Relaxed point defects in LiPd7As2 (I4/mmm)

Each is one defect in a periodic cell, named by the atoms that it adds and removes. Nearby atoms may have rearranged, and its site needn't be the most stable one. Unless it was free, the lattice is the bulk crystal's, which may come from another functional.

One interstitial H atom (As8HLi4Pd28), relaxed in r2SCAN with the lattice free:
41
Lattice="-7.9788 -0.0004 0.0075 -7.9792 -8.0017 0.0022 -25.9408 -5.9956 9.9562" pbc="T T T"
Li -11.984 -7.98 0.017
Li -7.996 -7.925 0.013
Pd -9.993 -5.996 0.018
Pd -5.998 -5.993 0.011
Li -7.995 -4.064 0.016
Li -11.986 -4.01 0.02
Pd -9.929 -1.993 0.021
H -7.995 -1.994 0.017
Pd -6.061 -1.995 0.014
Pd -11.982 -5.995 1.947
Pd -11.981 -1.996 1.888
Pd -17.976 -7.991 1.97
Pd -13.966 -7.99 1.953
Pd -15.974 -5.996 1.961
Pd -13.968 -4.002 1.959
Pd -9.997 -4.001 1.963
Pd -7.995 -1.995 1.987
As -21.922 -9.997 3.373
As -17.999 -9.992 3.381
As -17.971 -5.999 3.386
As -13.974 -5.996 3.372
Pd -27.945 -9.992 5.008
Pd -23.955 -9.993 4.965
Pd -25.955 -7.993 5.028
Pd -21.965 -7.993 4.985
Pd -23.956 -5.99 5
Pd -19.967 -5.991 5.002
Pd -17.975 -3.994 4.99
Pd -13.985 -3.992 4.981
As -27.988 -7.988 6.62
As -23.932 -7.993 6.604
As -23.96 -3.984 6.605
As -19.978 -3.988 6.611
Pd -33.936 -11.99 8.032
Pd -29.95 -11.99 8.038
Pd -31.934 -9.995 8.023
Pd -27.965 -9.995 8.033
Pd -25.957 -7.988 7.996
Pd -27.963 -5.982 8.032
Pd -23.955 -5.983 8.021
Pd -29.95 -7.987 8.103
